Relaxed structures from a DFT study of these cases:
- MoCl5 adsorbed on a full inhibitor layer of butanethiol (bound by BuSH + OH* → C4H9S* + H2O; 3.1 per nm²) on amorphous Ta2O5 with 4.7 OH per nm²
- the reaction [C4H9S]* + MoCl5 → Cl* + [C4H9S]MoCl4 at a full inhibitor layer of butanethiol (bound by BuSH + OH* → C4H9S* + H2O; 3.1 per nm²) on amorphous Ta2O5 with 4.7 OH per nm²
- the reaction MoCl5 → MoCl4* + Cl* at a full inhibitor layer of butanethiol (bound by BuSH + OH* → C4H9S* + H2O; 3.1 per nm²) on amorphous Ta2O5 with 4.7 OH per nm²
- the reaction O-H* + MoCl5 → O-MoCl4* + HCl at a full inhibitor layer of butanethiol (bound by BuSH + OH* → C4H9S* + H2O; 3.1 per nm²) on amorphous Ta2O5 with 4.7 OH per nm²
- MoCl5 adsorbed on a full inhibitor layer of butanethiol (bound by BuSH + OH* → C4H9S* + H2O; 3.1 per nm²), less one molecule per cell, on amorphous Ta2O5 with 4.7 OH per nm²
- the reaction [C4H9S]* + MoCl5 → Cl* + [C4H9S]MoCl4 at a full inhibitor layer of butanethiol (bound by BuSH + OH* → C4H9S* + H2O; 3.1 per nm²), less one molecule per cell, on amorphous Ta2O5 with 4.7 OH per nm²
- the reaction MoCl5 → MoCl4* + Cl* at a full inhibitor layer of butanethiol (bound by BuSH + OH* → C4H9S* + H2O; 3.1 per nm²), less one molecule per cell, on amorphous Ta2O5 with 4.7 OH per nm²
- the reaction O-H* + MoCl5 → O-MoCl4* + HCl at a full inhibitor layer of butanethiol (bound by BuSH + OH* → C4H9S* + H2O; 3.1 per nm²), less one molecule per cell, on amorphous Ta2O5 with 4.7 OH per nm²

They can include metastable forms and reference structures, such as a clean host or a free molecule. Learned potentials proposed many of the starting structures, and made any amorphous part.

A slab (C12ClH35O62S3Ta24), relaxed in r2SCAN+rVV10 with the first 49 atoms held:
137
Lattice="11.1278 0 0 -0.443 11.4116 0 0 0 30" pbc="T T F"
H 3.724 9.519 6
H 2.882 7.387 6.176
O 2.842 9.295 6.318
O 2.924 6.495 6.567
H 0.595 9.244 6.573
H 1.854 0.684 7.546
O 0.745 9.534 7.479
H 6.773 5.905 7.679
O 9.882 7.999 7.74
O 7.698 6.181 7.752
O 4.599 10.291 7.785
O 2.536 0.328 8.125
O 4.84 5.154 8.054
Ta 2.679 9.712 8.248
Ta 3.183 6.081 8.387
O 7.596 0.341 8.471
O 9.711 10.951 8.577
H 5.228 4.593 8.747
O 1.61 5.16 8.701
O 10.525 2.332 8.774
O 10.202 5.142 8.752
Ta 9.133 6.652 8.841
O 3.209 7.957 8.753
Ta 5.841 0.005 9.033
O 1.934 2.64 8.963
Ta 10.502 9.309 9.037
O 4.866 1.625 9.154
Ta 9.224 1.087 9.33
Ta 0.371 3.85 9.551
O 7.918 2.576 9.663
O 1.227 9.525 9.707
Ta 3.028 1.444 9.814
O 8.508 8.423 9.819
O 3.427 10.754 9.916
O -0.254 7.551 10.129
O 3.652 5.793 10.381
O 8.093 5.995 10.474
O 5.946 4.169 10.618
O 5.814 10.594 10.649
Ta 7.89 4.029 10.814
O 9.86 3.814 10.904
O 9.649 0.663 11.041
O 5.704 8.032 10.97
O 10.435 9.963 11.014
O 1.763 1.004 11.234
O 3.557 2.826 11.165
O 1.224 3.877 11.188
Ta 7.494 7.897 11.373
O 2.809 8.551 11.393
Ta 4.313 4.607 11.556
Ta 0.805 8.421 11.564
Ta 4.367 9.516 11.562
Ta -0.222 11.391 12.234
O 1.31 6.811 12.511
O 7.643 9.388 12.504
O 3.784 11.16 12.532
O -0.046 2.026 12.583
O 8.001 3.501 12.585
Ta 1.947 2.716 12.709
O 10.217 8.058 12.706
O 1.01 9.976 12.719
O 2.899 4.612 12.936
O 5.367 5.494 12.896
Ta 10.007 3.579 12.981
O 9.943 5.407 13.02
O 7.696 6.799 13.002
O 4.844 8.938 13.297
O 3.576 2.28 13.65
O 9.677 10.994 13.626
O 1.636 0.864 13.779
O 0.773 3.932 13.84
Ta 3.494 0.379 14.089
Ta 1.703 5.794 14.106
Ta 9.623 7.033 14.102
Ta 8.111 10.191 14.217
O 7.424 0.296 14.278
Ta 6.505 5.896 14.32
O 2.977 7.173 14.591
O 9.347 3.136 14.78
O 0.114 6.612 14.948
O 8.65 8.473 14.964
O 3.029 10.06 15.041
Ta 4.145 8.538 15.06
O 6.352 4.225 15.245
O 8.337 5.682 15.193
O 5.638 7.144 15.291
O 4.907 0.827 15.365
O 6.118 9.72 15.485
H 1.568 2.756 15.739
Ta 8.07 3.798 15.946
Ta 6.605 0.457 16.074
S 2.58 4.905 16.211
H 6.401 9.187 16.241
O 7.304 2.163 16.523
C 1.742 3.338 16.644
S 8.639 11.071 16.579
H 1.927 0.587 16.928
H 10.535 8.932 16.869
H 0.76 3.585 17.059
H 3.579 2.412 17.258
H 8.055 8.853 17.34
S 3.989 8.517 17.515
C 2.557 2.526 17.636
C 8.699 9.65 17.722
O 5.632 11.172 17.739
H 4.533 6.197 17.751
H 0.799 6.991 17.763
H 5.998 7.19 17.79
C 1.941 1.149 17.873
C 10.118 9.123 17.863
H 5.141 10.334 17.908
Cl 8.856 4.419 18.012
H 0.888 1.262 18.157
C 4.974 7.104 18.164
H 9.465 7.118 18.224
H -0.377 9.889 18.323
H 2.634 3.069 18.585
H 3.746 0.256 18.665
C 10.152 7.837 18.681
H 8.294 9.994 18.675
C 0.417 7.229 18.758
C 2.691 0.354 18.931
H 1.841 10.76 19.047
H 1.125 7.919 19.223
H 0.414 6.305 19.341
C 4.967 7.086 19.683
H 9.765 8.033 19.689
H 2.639 0.855 19.901
H 6.722 8.295 19.918
H 5.441 6.149 19.998
H 3.933 7.048 20.044
H 5.22 9.195 20.028
C 5.703 8.257 20.321
C 5.751 8.16 21.839
H 6.258 7.247 22.159
H 4.743 8.144 22.26
H 6.28 9.008 22.276

A slab (C12Cl5H36MoO63S3Ta24, net moment 3 μB), relaxed in r2SCAN+rVV10 with the first 49 atoms held:
144
Lattice="11.1278 0 0 -0.443 11.4116 0 0 0 30" pbc="T T F"
H 3.724 9.519 6
H 2.882 7.387 6.176
O 2.842 9.295 6.318
O 2.924 6.495 6.567
H 0.595 9.244 6.573
H 1.854 0.684 7.546
O 0.745 9.534 7.479
H 6.773 5.905 7.679
O 9.882 7.999 7.74
O 7.698 6.181 7.752
O 4.599 10.291 7.785
O 2.536 0.328 8.125
O 4.84 5.154 8.054
Ta 2.679 9.712 8.248
Ta 3.183 6.081 8.387
O 7.596 0.341 8.471
O 9.711 10.951 8.577
H 5.228 4.593 8.747
O 1.61 5.16 8.701
O 10.525 2.332 8.774
O 10.202 5.142 8.752
Ta 9.133 6.652 8.841
O 3.209 7.957 8.753
Ta 5.841 0.005 9.033
O 1.934 2.64 8.963
Ta 10.502 9.309 9.037
O 4.866 1.625 9.154
Ta 9.224 1.087 9.33
Ta 0.371 3.85 9.551
O 7.918 2.576 9.663
O 1.227 9.525 9.707
Ta 3.028 1.444 9.814
O 8.508 8.423 9.819
O 3.427 10.754 9.916
O -0.254 7.551 10.129
O 3.652 5.793 10.381
O 8.093 5.995 10.474
O 5.946 4.169 10.618
O 5.814 10.594 10.649
Ta 7.89 4.029 10.814
O 9.86 3.814 10.904
O 9.649 0.663 11.041
O 5.704 8.032 10.97
O 10.435 9.963 11.014
O 1.763 1.004 11.234
O 3.557 2.826 11.165
O 1.224 3.877 11.188
Ta 7.494 7.897 11.373
O 2.809 8.551 11.393
Ta 0.803 8.469 11.532
Ta 4.335 4.618 11.554
Ta 4.366 9.525 11.558
Ta 0.198 0.014 12.235
O 1.283 6.735 12.345
O -0.046 2.042 12.525
O 7.72 9.38 12.483
O 8.006 3.551 12.601
O 3.748 11.074 12.586
Ta 1.969 2.676 12.703
O 1.023 10.023 12.699
O 5.392 5.569 12.836
O 10.313 8.073 12.776
Ta 10.033 3.576 13
O 2.961 4.541 12.997
O 10.07 5.418 12.993
O 7.761 6.81 12.985
O 4.865 8.885 13.335
O 3.554 2.126 13.634
O 9.665 11.107 13.693
O 1.528 0.857 13.786
O 0.827 3.887 13.866
Ta 1.644 5.808 13.894
Ta 3.339 0.232 14.12
Ta 9.658 6.986 14.111
Ta 8.178 10.139 14.209
O 6.621 11.231 14.192
Ta 6.528 5.907 14.302
O 3.022 7.026 14.335
O 9.417 3.086 14.74
O 8.677 8.455 14.944
O 0.183 6.603 14.952
Ta 4.107 8.445 14.98
O 2.849 9.848 14.968
O 8.352 5.604 15.104
O 6.224 4.253 15.176
O 5.664 7.149 15.29
O 4.666 0.653 15.477
Ta 7.937 3.643 15.804
Ta 6.414 0.207 16
H 0.685 2.808 16.105
O 7.217 1.942 16.15
O 5.324 9.597 16.153
O 7.906 10.694 16.159
H 1.47 0.393 16.274
S 2.607 5.054 16.353
H 5.898 9.084 16.812
H 3.026 2.316 16.912
H 8.148 10.162 16.945
C 0.981 2.966 17.147
H 0.35 5.058 17.184
C 1.806 0.58 17.304
S 3.174 6.838 17.295
C 1.227 4.448 17.403
H 5.341 5.838 17.409
C 2.146 2.05 17.51
H 2.213 11.345 17.527
H 0.104 2.699 17.75
H 0.978 0.271 17.947
S 8.462 4.408 17.924
O 6.336 0.083 17.96
Cl 7.188 8.381 18.065
C 4.648 6.188 18.174
H 1.539 4.626 18.433
H 6.186 0.856 18.543
H 2.429 2.212 18.556
H 5.064 7.085 18.632
H 3.863 4.259 18.738
H 8.471 2.145 18.816
H 6.95 2.998 19.171
C 8.039 3.084 19.158
C 4.338 5.129 19.209
Cl 4.097 9.426 19.186
Cl 8.514 11.032 19.449
H 5.312 4.773 19.566
Mo 6.334 10.12 19.643
H 2.588 6.071 20.049
H 7.878 5.529 20.445
C 3.523 5.619 20.398
C 8.565 3.481 20.525
H 9.643 3.669 20.461
Cl 6.003 0.652 20.799
H 2.637 3.701 20.91
H 4.073 6.424 20.894
C 7.853 4.68 21.138
H 8.437 2.601 21.165
H 6.797 4.422 21.278
C 3.225 4.494 21.38
Cl 6.64 8.769 21.446
H 4.147 4.036 21.747
H 2.666 4.857 22.243
H 9.503 5.388 22.351
C 8.457 5.096 22.471
H 7.923 5.947 22.895
H 8.419 4.277 23.193

A slab (C12Cl5H36MoO63S3Ta24, net moment 3 μB), relaxed in r2SCAN+rVV10 with the first 49 atoms held:
144
Lattice="11.1278 0 0 -0.443 11.4116 0 0 0 30" pbc="T T F"
H 3.724 9.519 6
H 2.882 7.387 6.176
O 2.842 9.295 6.318
O 2.924 6.495 6.567
H 0.595 9.244 6.573
H 1.854 0.684 7.546
O 0.745 9.534 7.479
H 6.773 5.905 7.679
O 9.882 7.999 7.74
O 7.698 6.181 7.752
O 4.599 10.291 7.785
O 2.536 0.328 8.125
O 4.84 5.154 8.054
Ta 2.679 9.712 8.248
Ta 3.183 6.081 8.387
O 7.596 0.341 8.471
O 9.711 10.951 8.577
H 5.228 4.593 8.747
O 1.61 5.16 8.701
O 10.525 2.332 8.774
O 10.202 5.142 8.752
Ta 9.133 6.652 8.841
O 3.209 7.957 8.753
Ta 5.841 0.005 9.033
O 1.934 2.64 8.963
Ta 10.502 9.309 9.037
O 4.866 1.625 9.154
Ta 9.224 1.087 9.33
Ta 0.371 3.85 9.551
O 7.918 2.576 9.663
O 1.227 9.525 9.707
Ta 3.028 1.444 9.814
O 8.508 8.423 9.819
O 3.427 10.754 9.916
O -0.254 7.551 10.129
O 3.652 5.793 10.381
O 8.093 5.995 10.474
O 5.946 4.169 10.618
O 5.814 10.594 10.649
Ta 7.89 4.029 10.814
O 9.86 3.814 10.904
O 9.649 0.663 11.041
O 5.704 8.032 10.97
O 10.435 9.963 11.014
O 1.763 1.004 11.234
O 3.557 2.826 11.165
O 1.224 3.877 11.188
Ta 7.494 7.897 11.373
O 2.809 8.551 11.393
Ta 0.801 8.469 11.53
Ta 4.335 4.617 11.554
Ta 4.367 9.522 11.559
Ta 0.201 0.013 12.235
O 1.271 6.73 12.331
O -0.046 2.043 12.53
O 7.714 9.381 12.485
O 8.008 3.544 12.6
O 3.749 11.079 12.579
Ta 1.965 2.681 12.705
O 1.019 10.018 12.701
O 5.391 5.554 12.85
O 10.299 8.077 12.764
Ta 10.033 3.58 12.999
O 2.956 4.545 12.993
O 10.053 5.422 12.993
O 7.747 6.811 12.99
O 4.86 8.887 13.333
O 3.557 2.135 13.625
O 9.669 11.106 13.694
O 1.533 0.851 13.78
O 0.825 3.895 13.868
Ta 1.646 5.816 13.884
Ta 3.344 0.242 14.112
Ta 9.649 6.996 14.106
Ta 8.175 10.149 14.205
O 6.645 11.273 14.168
Ta 6.518 5.907 14.318
O 3.017 7.046 14.305
O 9.43 3.105 14.749
O 0.18 6.619 14.933
O 8.667 8.459 14.946
Ta 4.101 8.453 14.987
O 2.855 9.865 14.968
O 8.352 5.616 15.12
O 6.234 4.261 15.207
O 5.639 7.135 15.309
O 4.671 0.676 15.468
Ta 7.96 3.665 15.821
Ta 6.421 0.235 15.973
O 7.243 1.958 16.126
H 0.566 2.112 16.105
H 2.303 2.363 16.106
O 5.385 9.609 16.069
O 7.902 10.691 16.165
S 2.56 5.104 16.35
H 1.234 11.333 16.511
C 1.453 2.083 16.746
H 0.239 4.588 16.65
H 5.921 9.114 16.766
H 8.048 10.069 16.913
S 3.1 6.95 17.246
C 1.661 0.68 17.301
C 1.099 4.535 17.318
H 4.961 5.515 17.645
C 1.312 3.127 17.846
O 6.3 0.094 17.924
H 2.594 0.594 17.862
H 0.846 0.403 17.974
S 8.509 4.308 17.977
H 0.963 5.269 18.112
Cl 7.15 8.479 18.128
C 4.474 6.275 18.26
H 5.164 7.104 18.396
H 5.939 0.816 18.489
H 0.441 2.885 18.465
H 2.184 3.099 18.509
H 8.476 1.989 18.724
Cl 3.793 9.428 18.759
H 6.916 2.802 18.974
C 7.995 2.898 19.083
H 3.176 5.014 19.442
C 3.988 5.736 19.589
Mo 5.969 10.119 19.619
H 5.491 4.213 19.741
Cl 8.108 10.997 20.019
H 10.342 3.987 20.204
H 3.586 6.564 20.182
C 5.136 5.063 20.335
H 10.286 2.239 20.434
H 5.969 5.769 20.411
C 8.369 3.188 20.522
Cl 5.366 0.647 20.584
C 9.867 3.189 20.787
H 7.923 4.135 20.844
H 7.893 2.394 21.109
Cl 5.853 8.676 21.386
H 3.903 3.868 21.661
C 4.727 4.584 21.72
H 5.555 4.087 22.226
C 10.188 3.375 22.263
H 4.406 5.424 22.339
H 0.136 3.372 22.441
H 9.789 4.322 22.635
H 9.75 2.571 22.857

A slab (C12Cl5H36MoO63S3Ta24, net moment 3 μB), relaxed in r2SCAN+rVV10 with the first 49 atoms held:
144
Lattice="11.1278 0 0 -0.443 11.4116 0 0 0 30" pbc="T T F"
H 3.724 9.519 6
H 2.882 7.387 6.176
O 2.842 9.295 6.318
O 2.924 6.495 6.567
H 0.595 9.244 6.573
H 1.854 0.684 7.546
O 0.745 9.534 7.479
H 6.773 5.905 7.679
O 9.882 7.999 7.74
O 7.698 6.181 7.752
O 4.599 10.291 7.785
O 2.536 0.328 8.125
O 4.84 5.154 8.054
Ta 2.679 9.712 8.248
Ta 3.183 6.081 8.387
O 7.596 0.341 8.471
O 9.711 10.951 8.577
H 5.228 4.593 8.747
O 1.61 5.16 8.701
O 10.525 2.332 8.774
O 10.202 5.142 8.752
Ta 9.133 6.652 8.841
O 3.209 7.957 8.753
Ta 5.841 0.005 9.033
O 1.934 2.64 8.963
Ta 10.502 9.309 9.037
O 4.866 1.625 9.154
Ta 9.224 1.087 9.33
Ta 0.371 3.85 9.551
O 7.918 2.576 9.663
O 1.227 9.525 9.707
Ta 3.028 1.444 9.814
O 8.508 8.423 9.819
O 3.427 10.754 9.916
O -0.254 7.551 10.129
O 3.652 5.793 10.381
O 8.093 5.995 10.474
O 5.946 4.169 10.618
O 5.814 10.594 10.649
Ta 7.89 4.029 10.814
O 9.86 3.814 10.904
O 9.649 0.663 11.041
O 5.704 8.032 10.97
O 10.435 9.963 11.014
O 1.763 1.004 11.234
O 3.557 2.826 11.165
O 1.224 3.877 11.188
Ta 7.494 7.897 11.373
O 2.809 8.551 11.393
Ta 0.804 8.471 11.527
Ta 4.336 4.618 11.554
Ta 4.367 9.527 11.56
Ta 0.199 0.009 12.239
O 1.275 6.728 12.328
O -0.04 2.037 12.529
O 7.726 9.378 12.48
O 8.007 3.543 12.598
O 3.753 11.08 12.592
Ta 1.973 2.673 12.702
O 1.015 10.014 12.703
O 5.388 5.565 12.841
O 10.307 8.067 12.772
Ta 10.036 3.571 12.993
O 2.959 4.542 12.994
O 10.062 5.414 12.993
O 7.751 6.806 12.99
O 4.864 8.883 13.337
O 3.561 2.142 13.646
O 9.657 11.107 13.684
O 1.543 0.852 13.786
O 0.825 3.888 13.861
Ta 1.643 5.811 13.878
Ta 3.361 0.248 14.132
Ta 9.655 6.982 14.105
Ta 8.178 10.131 14.222
O 6.569 11.152 14.207
Ta 6.518 5.907 14.312
O 3.009 7.04 14.32
O 9.413 3.069 14.728
O 0.183 6.599 14.943
O 8.666 8.445 14.94
Ta 4.103 8.451 14.981
O 2.852 9.859 14.971
O 8.345 5.594 15.101
O 6.227 4.248 15.175
O 5.633 7.133 15.305
O 4.681 0.658 15.502
Ta 7.944 3.636 15.797
Ta 6.429 0.186 16.023
H 0.805 2.746 16.037
O 7.216 1.94 16.146
O 7.939 10.756 16.132
O 5.301 9.585 16.192
H 1.625 0.373 16.316
S 2.6 5.065 16.346
H 5.9 9.054 16.833
H 3.095 2.349 17.022
H 8.371 10.565 17.012
C 1.017 2.933 17.094
H 0.306 4.999 17.06
C 1.191 4.427 17.338
S 3.046 6.888 17.259
C 1.902 0.583 17.359
C 2.183 2.066 17.561
H 0.108 2.642 17.635
H 2.318 11.377 17.626
H 5.22 5.972 17.651
S 8.547 4.408 17.889
O 6.448 0.046 17.979
H 1.051 0.254 17.961
Cl 7.133 8.243 17.999
C 4.435 6.352 18.306
H 1.44 4.635 18.379
H 6.381 0.807 18.595
H 8.692 2.063 18.555
H 2.38 2.255 18.622
H 4.776 7.298 18.733
Cl 8.889 10.882 18.944
H 3.742 4.416 18.952
C 8.469 2.989 19.084
H 7.442 2.953 19.448
C 4.054 5.37 19.393
Cl 4.384 9.528 19.638
Mo 6.682 10.072 19.604
H 6.11 4.835 19.723
H 10.462 3.288 19.841
H 3.208 5.76 19.97
C 9.438 3.22 20.228
C 5.242 5.13 20.324
H 9.099 5.34 20.461
Cl 6.699 0.679 20.826
H 9.396 2.311 20.839
H 5.518 6.075 20.802
H 4.705 3.106 20.907
C 9.115 4.438 21.082
C 4.935 4.068 21.37
Cl 7.35 8.797 21.366
H 8.103 4.327 21.485
H -0.005 4.752 21.838
H 5.781 3.91 22.04
H 4.08 4.361 21.983
C 10.108 4.62 22.221
H 9.864 5.496 22.822
H 10.113 3.749 22.88

A slab (C12H36O63S3Ta24), relaxed in r2SCAN+rVV10 with the first 49 atoms held:
138
Lattice="11.1278 0 0 -0.443 11.4116 0 0 0 30" pbc="T T F"
H 3.724 9.519 6
H 2.882 7.387 6.176
O 2.842 9.295 6.318
O 2.924 6.495 6.567
H 0.595 9.244 6.573
H 1.854 0.684 7.546
O 0.745 9.534 7.479
H 6.773 5.905 7.679
O 9.882 7.999 7.74
O 7.698 6.181 7.752
O 4.599 10.291 7.785
O 2.536 0.328 8.125
O 4.84 5.154 8.054
Ta 2.679 9.712 8.248
Ta 3.183 6.081 8.387
O 7.596 0.341 8.471
O 9.711 10.951 8.577
H 5.228 4.593 8.747
O 1.61 5.16 8.701
O 10.525 2.332 8.774
O 10.202 5.142 8.752
Ta 9.133 6.652 8.841
O 3.209 7.957 8.753
Ta 5.841 0.005 9.033
O 1.934 2.64 8.963
Ta 10.502 9.309 9.037
O 4.866 1.625 9.154
Ta 9.224 1.087 9.33
Ta 0.371 3.85 9.551
O 7.918 2.576 9.663
O 1.227 9.525 9.707
Ta 3.028 1.444 9.814
O 8.508 8.423 9.819
O 3.427 10.754 9.916
O -0.254 7.551 10.129
O 3.652 5.793 10.381
O 8.093 5.995 10.474
O 5.946 4.169 10.618
O 5.814 10.594 10.649
Ta 7.89 4.029 10.814
O 9.86 3.814 10.904
O 9.649 0.663 11.041
O 5.704 8.032 10.97
O 10.435 9.963 11.014
O 1.763 1.004 11.234
O 3.557 2.826 11.165
O 1.224 3.877 11.188
Ta 7.494 7.897 11.373
O 2.809 8.551 11.393
Ta 4.322 4.614 11.554
Ta 0.81 8.417 11.56
Ta 4.376 9.516 11.609
Ta -0.202 11.405 12.205
O 1.261 6.784 12.469
O 7.711 9.405 12.468
O 3.761 11.178 12.528
O -0.052 2.025 12.552
O 7.987 3.493 12.576
Ta 1.946 2.721 12.708
O 10.229 8.087 12.746
O 1.01 9.99 12.708
O 5.351 5.564 12.868
Ta 10.02 3.581 12.973
O 2.911 4.6 12.95
O 9.906 5.426 13.001
O 7.688 6.838 13.018
O 4.861 8.993 13.357
O 3.573 2.269 13.646
O 9.738 11.081 13.69
O 1.613 0.882 13.77
O 0.748 3.933 13.795
Ta 3.454 0.374 14.086
Ta 1.72 5.795 14.082
Ta 9.634 7.011 14.099
O 7.224 0.008 14.179
Ta 8.22 10.17 14.164
Ta 6.464 5.952 14.321
O 3.007 7.133 14.458
O 9.365 3.143 14.741
O 0.119 6.581 14.947
O 8.664 8.498 14.974
O 2.886 10.032 14.976
Ta 4.045 8.553 15.127
O 6.258 4.252 15.184
O 8.303 5.678 15.183
O 5.608 7.186 15.307
O 4.833 0.804 15.424
H 0.528 2.38 15.733
Ta 7.979 3.771 15.839
O 5.61 9.748 15.944
Ta 6.558 0.364 15.974
O 8.111 10.866 16.119
S 2.465 4.795 16.187
H 0.627 11.344 16.235
O 7.328 2.073 16.361
H 0.112 4.655 16.645
H 2.751 1.857 16.66
C 0.738 2.593 16.783
H 5.661 9.48 16.873
H 8.367 10.309 16.86
C 0.974 4.082 16.985
C 1.443 0.21 17.225
C 1.853 1.679 17.268
H 10.943 2.343 17.328
H 5.023 5.563 17.49
S 3.518 8.16 17.468
H 1.827 10.954 17.476
H 5.913 7.867 17.791
H 0.633 0.021 17.937
O 5.982 11.344 17.872
S 8.592 4.496 18.001
H 1.097 4.296 18.052
H 2.141 1.952 18.29
C 5.02 7.538 18.33
H 6.669 0.579 18.538
H 4.111 3.461 18.497
C 5.07 6.027 18.48
H 8.828 2.172 18.633
H 3.003 5.681 18.915
H 6.051 5.772 18.903
C 8.36 3.035 19.106
H 7.283 2.863 19.183
H 5.018 8.027 19.307
C 3.974 5.44 19.356
C 4.125 3.93 19.485
H 5.074 3.671 19.967
H 3.322 3.488 20.078
H 4.002 5.91 20.347
H 10.037 3.516 20.359
C 8.966 3.312 20.472
H 8.371 5.37 20.643
H 8.886 2.388 21.058
C 8.295 4.45 21.23
H 7.225 4.235 21.326
H 9.969 4.911 22.526
C 8.908 4.668 22.607
H 8.419 5.486 23.136
H 8.82 3.771 23.224

A slab (C12Cl5H36MoO63S3Ta24, net moment 3 μB), relaxed in r2SCAN+rVV10 with the first 49 atoms held:
144
Lattice="11.1278 0 0 -0.443 11.4116 0 0 0 30" pbc="T T F"
H 3.724 9.519 6
H 2.882 7.387 6.176
O 2.842 9.295 6.318
O 2.924 6.495 6.567
H 0.595 9.244 6.573
H 1.854 0.684 7.546
O 0.745 9.534 7.479
H 6.773 5.905 7.679
O 9.882 7.999 7.74
O 7.698 6.181 7.752
O 4.599 10.291 7.785
O 2.536 0.328 8.125
O 4.84 5.154 8.054
Ta 2.679 9.712 8.248
Ta 3.183 6.081 8.387
O 7.596 0.341 8.471
O 9.711 10.951 8.577
H 5.228 4.593 8.747
O 1.61 5.16 8.701
O 10.525 2.332 8.774
O 10.202 5.142 8.752
Ta 9.133 6.652 8.841
O 3.209 7.957 8.753
Ta 5.841 0.005 9.033
O 1.934 2.64 8.963
Ta 10.502 9.309 9.037
O 4.866 1.625 9.154
Ta 9.224 1.087 9.33
Ta 0.371 3.85 9.551
O 7.918 2.576 9.663
O 1.227 9.525 9.707
Ta 3.028 1.444 9.814
O 8.508 8.423 9.819
O 3.427 10.754 9.916
O -0.254 7.551 10.129
O 3.652 5.793 10.381
O 8.093 5.995 10.474
O 5.946 4.169 10.618
O 5.814 10.594 10.649
Ta 7.89 4.029 10.814
O 9.86 3.814 10.904
O 9.649 0.663 11.041
O 5.704 8.032 10.97
O 10.435 9.963 11.014
O 1.763 1.004 11.234
O 3.557 2.826 11.165
O 1.224 3.877 11.188
Ta 7.494 7.897 11.373
O 2.809 8.551 11.393
Ta 4.334 4.617 11.556
Ta 0.805 8.466 11.55
Ta 4.372 9.507 11.587
Ta 0.219 0.022 12.215
O -0.05 2.041 12.545
O 1.36 6.79 12.496
O 7.704 9.388 12.488
O 3.794 11.141 12.535
O 7.998 3.526 12.589
Ta 1.961 2.705 12.706
O 1.031 10.023 12.676
O 10.329 8.06 12.778
O 5.38 5.558 12.852
Ta 10.021 3.594 12.994
O 2.94 4.587 12.984
O 9.996 5.433 12.971
O 7.733 6.824 12.999
O 4.75 8.867 13.332
O 3.584 2.224 13.614
O 9.739 11.081 13.696
O 1.595 0.88 13.762
O 0.794 3.912 13.837
Ta 1.696 5.809 14.016
O 7.26 0.063 14.146
Ta 3.433 0.327 14.079
Ta 9.644 6.993 14.123
Ta 8.205 10.189 14.189
Ta 6.496 5.927 14.327
O 9.407 3.157 14.75
O 2.956 6.995 14.755
O 8.69 8.479 14.932
O 2.881 9.968 14.895
O 0.143 6.51 14.98
O 8.337 5.656 15.14
Ta 4.073 8.52 15.122
O 6.259 4.26 15.209
O 5.605 7.159 15.28
O 4.793 0.722 15.416
H 0.357 2.043 15.669
O 5.631 9.669 15.79
Ta 7.984 3.73 15.866
H 0.252 10.912 15.95
Ta 6.531 0.303 15.966
S 2.486 4.116 16.157
O 8.016 10.746 16.156
O 7.336 2.011 16.268
H 6.147 9.149 16.503
H 2.464 1.181 16.732
C 0.539 2.165 16.738
H 0.164 4.309 16.782
H 8.087 10.062 16.863
C 0.949 3.6 17.047
C 0.475 11.091 17.006
C 1.485 1.077 17.226
H 10.688 2.018 17.217
H 1.176 10.329 17.347
H 5.196 3.492 17.435
S 3.574 5.241 17.462
Cl 3.556 8.499 17.482
H 10.674 10.966 17.568
O 5.842 11.371 17.858
S 8.557 4.436 17.998
Cl 7.123 8.454 17.967
H 1.188 3.735 18.103
C 4.702 4.04 18.24
H 1.699 1.209 18.292
H 6.855 0.26 18.61
H 5.436 4.715 18.699
H 3.392 2.423 18.77
H 8.941 2.232 18.934
H 7.217 2.671 18.973
C 8.23 3.025 19.17
Mo 5.225 9.613 19.196
C 4.082 3.111 19.267
H 4.879 2.466 19.659
Cl 3.372 10.868 19.881
H 2.556 4.417 20.045
H 7.369 5.409 20.337
C 3.388 3.815 20.425
Cl 4.933 7.73 20.517
Cl 6.795 10.849 20.491
C 8.373 3.515 20.6
H 9.38 3.915 20.755
H 6.331 4.1 20.875
H 4.077 4.534 20.881
H 2.181 2.115 21.036
C 7.325 4.542 21.006
H 8.286 2.625 21.236
C 2.887 2.828 21.47
H 3.711 2.243 21.885
H 2.387 3.342 22.292
C 7.489 5.009 22.445
H 8.468 5.469 22.596
H 6.732 5.751 22.699
H 7.399 4.175 23.143
